Relaxed structures from a DFT study of Mo(CO)6 adsorbed on fluorinated monoclinic HfO2(001), with 7.6 bridging F per nm²

They can include metastable forms and reference structures, such as a clean host or a free molecule. Learned potentials proposed many of the starting structures, and made any amorphous part.

A slab (C6F16Hf32MoO62), relaxed in r2SCAN+rVV10 with the first 28 atoms held:
117
Lattice="10.179 0 0 0 10.3684 0 0 0 31" pbc="T T F"
F 4.031 1.17 5
F 9.121 1.17 5
F 4.032 6.354 5
F 9.121 6.354 5
O 4.256 3.743 5.235
O 9.346 3.743 5.235
O 4.256 8.927 5.235
O 9.346 8.927 5.235
F 1.398 0.967 5.609
F 6.487 0.967 5.609
F 1.398 6.151 5.609
F 6.488 6.151 5.609
Hf 3.034 4.912 6.149
Hf 8.123 4.912 6.149
Hf 3.034 10.096 6.149
Hf 8.123 10.096 6.149
Hf 0.001 2.387 6.374
Hf 5.09 2.387 6.374
Hf 0.001 7.572 6.374
Hf 5.09 7.572 6.374
O 1.676 3.53 6.748
O 6.765 3.53 6.748
O 1.676 8.714 6.748
O 6.765 8.714 6.748
O 3.606 1.24 7.465
O 8.695 1.24 7.466
O 3.606 6.424 7.466
O 8.695 6.424 7.465
O 4.035 3.888 7.773
O 9.128 3.889 7.77
O 4.036 9.073 7.772
O 9.129 9.074 7.768
O 0.853 1.599 8.263
O 5.94 1.6 8.264
O 0.853 6.782 8.264
O 5.942 6.782 8.264
Hf 2.458 2.776 8.669
Hf 7.55 2.772 8.663
Hf 2.458 7.961 8.668
Hf 7.551 7.958 8.662
Hf 4.705 0.228 9.113
Hf 9.8 0.226 9.114
Hf 4.707 5.41 9.112
Hf 9.801 5.409 9.114
O 6.358 4.215 9.448
O 6.363 9.411 9.438
O 1.273 4.218 9.458
O 1.272 9.405 9.455
O 3.137 1.327 10.059
O 8.23 1.326 10.056
O 3.139 6.51 10.058
O 8.231 6.509 10.054
O 8.706 3.846 10.345
O 8.707 9.031 10.336
O 3.617 3.847 10.357
O 3.615 9.032 10.351
O 5.481 6.127 10.949
O 5.479 0.947 10.958
O 0.398 0.955 10.955
O 0.4 6.137 10.952
Hf 7.135 4.936 11.284
Hf 2.06 4.952 11.303
Hf 2.06 10.138 11.298
Hf 7.139 10.127 11.278
Hf 4.292 2.399 11.745
Hf 9.384 2.401 11.734
Hf 4.288 7.576 11.735
Hf 9.385 7.584 11.723
O 5.922 3.544 12.123
O 0.823 3.569 12.13
O 5.93 8.716 12.088
O 0.822 8.751 12.119
O 7.796 1.279 12.639
O 7.8 6.46 12.633
O 2.711 1.302 12.652
O 2.708 6.484 12.65
O 8.25 3.931 12.929
O 3.159 9.143 12.945
O 8.256 9.117 12.915
O 3.166 3.958 12.953
O 5.066 6.821 13.637
O 10.136 6.855 13.647
O 5.061 1.648 13.672
O 10.139 1.672 13.656
Hf 1.658 2.787 14.018
Hf 6.756 2.765 14.017
Hf 6.767 7.932 13.972
Hf 1.651 7.966 14.005
Hf 3.704 0.283 14.311
Hf 8.802 0.267 14.251
Hf 8.807 5.447 14.257
Hf 3.711 5.466 14.321
F 5.372 4.177 14.741
F 5.366 9.327 14.667
F 0.282 4.234 14.779
F 0.277 9.413 14.775
O 2.394 1.401 15.18
O 7.584 1.422 15.193
O 2.38 6.584 15.171
O 7.585 6.613 15.187
F 2.745 3.967 15.424
F 7.822 3.991 15.399
F 2.752 9.138 15.424
F 7.789 9.176 15.376
O 4.773 6.214 16.462
O 4.733 0.548 16.623
C 4.957 7.072 17.207
C 4.97 10.034 17.326
O 8.422 8.401 18.101
C 7.299 8.447 18.262
Mo 5.254 8.497 18.618
C 3.222 8.526 18.938
O 2.095 8.542 19.1
C 5.453 6.971 19.998
C 5.545 9.868 20.14
O 5.546 6.133 20.764
O 5.701 0.247 20.986

A slab (C6F16Hf32MoO62), relaxed in r2SCAN+rVV10 with the first 28 atoms held:
117
Lattice="10.179 0 0 0 10.3684 0 0 0 31" pbc="T T F"
F 4.031 1.17 5
F 9.121 1.17 5
F 4.032 6.354 5
F 9.121 6.354 5
O 4.256 3.743 5.235
O 9.346 3.743 5.235
O 4.256 8.927 5.235
O 9.346 8.927 5.235
F 1.398 0.967 5.609
F 6.487 0.967 5.609
F 1.398 6.151 5.609
F 6.488 6.151 5.609
Hf 3.034 4.912 6.149
Hf 8.123 4.912 6.149
Hf 3.034 10.096 6.149
Hf 8.123 10.096 6.149
Hf 0.001 2.387 6.374
Hf 5.09 2.387 6.374
Hf 0.001 7.572 6.374
Hf 5.09 7.572 6.374
O 1.676 3.53 6.748
O 6.765 3.53 6.748
O 1.676 8.714 6.748
O 6.765 8.714 6.748
O 3.606 1.24 7.465
O 8.695 1.24 7.466
O 3.606 6.424 7.466
O 8.695 6.424 7.465
O 4.035 3.888 7.773
O 9.128 3.889 7.77
O 4.036 9.073 7.772
O 9.129 9.074 7.768
O 0.853 1.599 8.263
O 5.94 1.6 8.265
O 0.853 6.782 8.264
O 5.942 6.782 8.264
Hf 2.458 2.776 8.669
Hf 7.55 2.772 8.663
Hf 2.458 7.961 8.668
Hf 7.551 7.958 8.662
Hf 4.705 0.228 9.113
Hf 9.8 0.226 9.114
Hf 4.707 5.41 9.112
Hf 9.801 5.409 9.114
O 6.358 4.215 9.448
O 6.363 9.41 9.438
O 1.273 4.218 9.458
O 1.273 9.405 9.455
O 3.137 1.327 10.06
O 8.23 1.325 10.056
O 3.139 6.51 10.058
O 8.231 6.508 10.054
O 8.706 3.846 10.345
O 8.707 9.031 10.336
O 3.617 3.846 10.357
O 3.615 9.032 10.351
O 5.481 6.126 10.95
O 5.479 0.946 10.958
O 0.398 0.955 10.956
O 0.4 6.137 10.952
Hf 7.135 4.936 11.284
Hf 2.06 4.951 11.303
Hf 2.06 10.138 11.298
Hf 7.139 10.126 11.278
Hf 4.292 2.399 11.745
Hf 9.384 2.401 11.734
Hf 4.288 7.576 11.735
Hf 9.385 7.584 11.723
O 5.922 3.544 12.123
O 0.823 3.569 12.13
O 5.93 8.716 12.088
O 0.822 8.751 12.119
O 7.796 1.279 12.639
O 7.8 6.459 12.633
O 2.711 1.301 12.652
O 2.708 6.483 12.65
O 8.25 3.931 12.93
O 3.159 9.142 12.945
O 8.256 9.116 12.915
O 3.166 3.958 12.953
O 5.065 6.821 13.637
O 10.136 6.854 13.647
O 5.061 1.648 13.673
O 10.14 1.671 13.656
Hf 1.658 2.786 14.018
Hf 6.756 2.765 14.017
Hf 6.767 7.932 13.972
Hf 1.651 7.966 14.005
Hf 3.704 0.282 14.311
Hf 8.802 0.267 14.251
Hf 8.807 5.447 14.257
Hf 3.711 5.466 14.321
F 5.373 4.177 14.741
F 5.366 9.327 14.668
F 0.282 4.233 14.779
F 0.277 9.412 14.775
O 2.394 1.401 15.18
O 7.584 1.422 15.193
O 2.38 6.583 15.171
O 7.585 6.612 15.187
F 2.745 3.966 15.425
F 7.822 3.991 15.399
F 2.752 9.137 15.424
F 7.789 9.177 15.376
O 4.771 6.211 16.464
O 4.732 0.54 16.631
C 4.961 7.066 17.21
C 4.974 10.026 17.331
O 8.437 8.392 18.086
C 7.313 8.439 18.251
Mo 5.272 8.488 18.622
C 3.244 8.514 18.967
O 2.12 8.528 19.148
C 5.488 6.961 19.998
C 5.574 9.86 20.141
O 5.591 6.123 20.762
O 5.736 0.239 20.985

A slab (C6F16Hf32MoO62), relaxed in r2SCAN+rVV10 with the first 28 atoms held:
117
Lattice="10.179 0 0 0 10.3684 0 0 0 31" pbc="T T F"
F 4.031 1.17 5
F 9.121 1.17 5
F 4.032 6.354 5
F 9.121 6.354 5
O 4.256 3.743 5.235
O 9.346 3.743 5.235
O 4.256 8.927 5.235
O 9.346 8.927 5.235
F 1.398 0.967 5.609
F 6.487 0.967 5.609
F 1.398 6.151 5.609
F 6.488 6.151 5.609
Hf 3.034 4.912 6.149
Hf 8.123 4.912 6.149
Hf 3.034 10.096 6.149
Hf 8.123 10.096 6.149
Hf 0.001 2.387 6.374
Hf 5.09 2.387 6.374
Hf 0.001 7.572 6.374
Hf 5.09 7.572 6.374
O 1.676 3.53 6.748
O 6.765 3.53 6.748
O 1.676 8.714 6.748
O 6.765 8.714 6.748
O 3.606 1.24 7.465
O 8.695 1.24 7.466
O 3.606 6.424 7.466
O 8.695 6.424 7.465
O 4.035 3.888 7.773
O 9.128 3.889 7.77
O 4.036 9.073 7.772
O 9.129 9.074 7.768
O 0.853 1.599 8.263
O 5.94 1.6 8.265
O 0.853 6.782 8.264
O 5.942 6.782 8.264
Hf 2.458 2.776 8.669
Hf 7.551 2.772 8.663
Hf 2.458 7.961 8.668
Hf 7.551 7.958 8.662
Hf 4.705 0.228 9.113
Hf 9.8 0.226 9.114
Hf 4.707 5.41 9.112
Hf 9.801 5.409 9.114
O 6.359 4.215 9.448
O 6.363 9.41 9.438
O 1.273 4.218 9.459
O 1.273 9.405 9.455
O 3.138 1.327 10.059
O 8.23 1.326 10.056
O 3.139 6.51 10.058
O 8.231 6.509 10.054
O 8.706 3.846 10.345
O 8.707 9.031 10.337
O 3.617 3.846 10.357
O 3.616 9.032 10.351
O 5.481 6.126 10.95
O 5.479 0.947 10.958
O 0.398 0.955 10.956
O 0.401 6.137 10.953
Hf 7.135 4.936 11.284
Hf 2.061 4.951 11.303
Hf 2.061 10.138 11.298
Hf 7.139 10.127 11.278
Hf 4.292 2.399 11.745
Hf 9.384 2.401 11.734
Hf 4.289 7.576 11.735
Hf 9.386 7.584 11.723
O 5.923 3.544 12.123
O 0.824 3.569 12.13
O 5.931 8.716 12.088
O 0.823 8.751 12.119
O 7.796 1.279 12.639
O 7.8 6.459 12.633
O 2.712 1.301 12.652
O 2.709 6.483 12.651
O 8.251 3.931 12.93
O 3.16 9.142 12.945
O 8.256 9.116 12.916
O 3.166 3.958 12.954
O 5.066 6.821 13.637
O 10.136 6.855 13.648
O 5.061 1.648 13.673
O 10.14 1.671 13.657
Hf 1.659 2.786 14.018
Hf 6.756 2.765 14.017
Hf 6.767 7.932 13.973
Hf 1.651 7.966 14.005
Hf 3.705 0.283 14.311
Hf 8.803 0.267 14.251
Hf 8.807 5.447 14.258
Hf 3.712 5.466 14.322
F 5.373 4.176 14.741
F 5.367 9.327 14.668
F 0.283 4.233 14.779
F 0.277 9.413 14.775
O 2.395 1.401 15.181
O 7.584 1.422 15.193
O 2.381 6.584 15.172
O 7.585 6.612 15.187
F 2.745 3.967 15.425
F 7.823 3.99 15.399
F 2.752 9.138 15.424
F 7.79 9.176 15.377
O 4.773 6.21 16.464
O 4.736 0.544 16.63
C 4.96 7.067 17.209
C 4.973 10.029 17.33
O 8.43 8.395 18.097
C 7.306 8.441 18.259
Mo 5.263 8.49 18.621
C 3.233 8.518 18.951
O 2.107 8.532 19.12
C 5.471 6.964 19.999
C 5.558 9.86 20.142
O 5.571 6.127 20.765
O 5.716 0.238 20.988

A slab (C6F16Hf32MoO62), relaxed in r2SCAN+rVV10 with the first 28 atoms held:
117
Lattice="10.179 0 0 0 10.3684 0 0 0 31" pbc="T T F"
F 4.031 1.17 5
F 9.121 1.17 5
F 4.032 6.354 5
F 9.121 6.354 5
O 4.256 3.743 5.235
O 9.346 3.743 5.235
O 4.256 8.927 5.235
O 9.346 8.927 5.235
F 1.398 0.967 5.609
F 6.487 0.967 5.609
F 1.398 6.151 5.609
F 6.488 6.151 5.609
Hf 3.034 4.912 6.149
Hf 8.123 4.912 6.149
Hf 3.034 10.096 6.149
Hf 8.123 10.096 6.149
Hf 0.001 2.387 6.374
Hf 5.09 2.387 6.374
Hf 0.001 7.572 6.374
Hf 5.09 7.572 6.374
O 1.676 3.53 6.748
O 6.765 3.53 6.748
O 1.676 8.714 6.748
O 6.765 8.714 6.748
O 3.606 1.24 7.465
O 8.695 1.24 7.466
O 3.606 6.424 7.466
O 8.695 6.424 7.465
O 4.036 3.889 7.772
O 9.129 3.889 7.768
O 4.035 9.072 7.773
O 9.128 9.073 7.77
O 0.853 1.598 8.264
O 5.942 1.597 8.264
O 0.853 6.783 8.264
O 5.94 6.784 8.265
Hf 2.458 2.777 8.668
Hf 7.551 2.774 8.662
Hf 2.458 7.96 8.669
Hf 7.551 7.956 8.663
Hf 4.707 0.226 9.112
Hf 9.801 0.224 9.114
Hf 4.705 5.412 9.113
Hf 9.8 5.41 9.114
O 6.363 4.226 9.438
O 6.359 9.399 9.448
O 1.273 4.22 9.455
O 1.273 9.402 9.459
O 3.139 1.326 10.058
O 8.231 1.324 10.054
O 3.138 6.511 10.06
O 8.231 6.51 10.056
O 8.707 3.846 10.336
O 8.707 9.03 10.345
O 3.616 3.848 10.351
O 3.618 9.03 10.358
O 5.481 0.942 10.95
O 0.401 0.952 10.953
O 0.398 6.138 10.956
O 5.479 6.13 10.958
Hf 7.139 4.942 11.278
Hf 2.061 4.954 11.298
Hf 2.061 10.135 11.303
Hf 7.136 10.12 11.284
Hf 4.289 2.392 11.735
Hf 9.386 2.399 11.723
Hf 4.292 7.583 11.746
Hf 9.385 7.586 11.734
O 5.93 3.532 12.088
O 0.823 3.566 12.119
O 5.923 8.727 12.123
O 0.825 8.753 12.13
O 7.8 1.275 12.633
O 7.797 6.463 12.639
O 2.709 1.299 12.651
O 2.712 6.485 12.653
O 8.256 3.932 12.915
O 3.16 3.958 12.945
O 8.251 9.115 12.93
O 3.167 9.142 12.954
O 5.066 1.637 13.637
O 10.136 1.67 13.647
O 5.061 6.831 13.674
O 10.141 6.855 13.657
Hf 6.767 2.748 13.972
Hf 1.652 2.781 14.005
Hf 6.757 7.948 14.017
Hf 1.659 7.97 14.018
Hf 3.712 0.281 14.322
Hf 8.807 0.263 14.258
Hf 3.705 5.466 14.312
Hf 8.803 5.451 14.25
F 5.366 4.143 14.67
F 5.373 9.359 14.74
F 0.277 4.228 14.774
F 0.283 9.417 14.779
O 2.381 1.399 15.172
O 7.586 1.429 15.187
O 2.397 6.585 15.181
O 7.586 6.606 15.193
F 2.75 3.953 15.424
F 7.789 3.993 15.375
F 2.745 9.151 15.425
F 7.822 9.175 15.399
O 4.775 1.02 16.462
O 4.728 5.708 16.648
C 4.982 1.871 17.209
C 4.977 4.826 17.346
O 8.469 3.237 18.062
C 7.346 3.266 18.232
Mo 5.308 3.284 18.626
C 3.288 3.274 19.013
O 2.168 3.266 19.22
C 5.582 1.746 19.98
C 5.613 4.646 20.153
O 5.725 0.901 20.729
O 5.775 5.387 21.002

A slab (C6F16Hf32MoO62), relaxed in r2SCAN+rVV10 with the first 28 atoms held:
117
Lattice="10.179 0 0 0 10.3684 0 0 0 31" pbc="T T F"
F 4.031 1.17 5
F 9.121 1.17 5
F 4.032 6.354 5
F 9.121 6.354 5
O 4.256 3.743 5.235
O 9.346 3.743 5.235
O 4.256 8.927 5.235
O 9.346 8.927 5.235
F 1.398 0.967 5.609
F 6.487 0.967 5.609
F 1.398 6.151 5.609
F 6.488 6.151 5.609
Hf 3.034 4.912 6.149
Hf 8.123 4.912 6.149
Hf 3.034 10.096 6.149
Hf 8.123 10.096 6.149
Hf 0.001 2.387 6.374
Hf 5.09 2.387 6.374
Hf 0.001 7.572 6.374
Hf 5.09 7.572 6.374
O 1.676 3.53 6.748
O 6.765 3.53 6.748
O 1.676 8.714 6.748
O 6.765 8.714 6.748
O 3.606 1.24 7.465
O 8.695 1.24 7.466
O 3.606 6.424 7.466
O 8.695 6.424 7.465
O 4.038 3.89 7.774
O 9.127 3.89 7.773
O 4.038 9.073 7.765
O 9.128 9.072 7.762
O 0.853 1.601 8.26
O 5.94 1.601 8.263
O 0.85 6.783 8.27
O 5.942 6.782 8.268
Hf 2.458 2.779 8.669
Hf 7.546 2.779 8.665
Hf 2.461 7.957 8.66
Hf 7.552 7.957 8.661
Hf 4.7 0.229 9.108
Hf 9.799 0.226 9.104
Hf 4.716 5.406 9.119
Hf 9.804 5.406 9.123
O 1.27 9.404 9.439
O 6.354 9.402 9.438
O 1.278 4.224 9.456
O 6.37 4.227 9.457
O 8.225 1.323 10.047
O 3.135 1.327 10.054
O 3.141 6.507 10.059
O 8.223 6.509 10.08
O 3.608 9.025 10.333
O 8.701 9.027 10.321
O 3.624 3.849 10.357
O 8.711 3.848 10.351
O 0.392 0.949 10.942
O 5.48 0.951 10.941
O 0.388 6.121 10.97
O 5.483 6.125 10.971
Hf 2.068 4.946 11.314
Hf 7.151 4.944 11.314
Hf 2.045 10.128 11.278
Hf 7.146 10.148 11.253
Hf 4.302 2.405 11.741
Hf 9.399 2.408 11.734
Hf 4.252 7.561 11.725
Hf 9.362 7.574 11.731
O 0.858 3.539 12.116
O 5.962 3.517 12.101
O 0.796 8.747 12.104
O 5.887 8.757 12.108
O 2.718 1.287 12.635
O 7.817 1.284 12.622
O 2.692 6.481 12.644
O 7.756 6.468 12.72
O 8.302 3.934 12.947
O 3.141 9.124 12.905
O 8.227 9.131 12.874
O 3.19 3.955 12.959
O 5.074 1.628 13.646
O 10.17 1.643 13.647
O 10.093 6.867 13.639
O 5.015 6.871 13.657
Hf 6.687 8.007 13.905
Hf 1.704 2.746 14.006
Hf 6.772 2.742 13.999
Hf 1.64 7.957 14.001
Hf 8.823 0.254 14.233
Hf 3.713 0.249 14.255
Hf 8.889 5.419 14.335
Hf 3.698 5.465 14.392
F 0.311 4.18 14.714
F 5.383 4.152 14.667
F 5.396 9.421 14.731
F 0.29 9.408 14.771
O 2.286 6.545 15.146
O 2.475 1.377 15.181
O 7.591 1.378 15.169
O 7.352 6.568 15.256
F 7.853 9.072 15.309
F 2.728 3.928 15.42
F 7.773 3.965 15.385
F 2.785 9.107 15.371
O 9.129 6.077 16.383
O 4.552 5.892 16.456
C 7.968 6.555 16.535
C 5.33 6.288 17.243
O 5.774 9.921 17.538
C 6.191 8.883 17.78
Mo 6.813 7.002 18.308
C 7.356 5.119 18.949
C 8.611 7.814 18.996
O 7.638 4.071 19.297
O 9.621 8.267 19.262
C 5.738 7.233 20.043
O 5.128 7.337 21.003
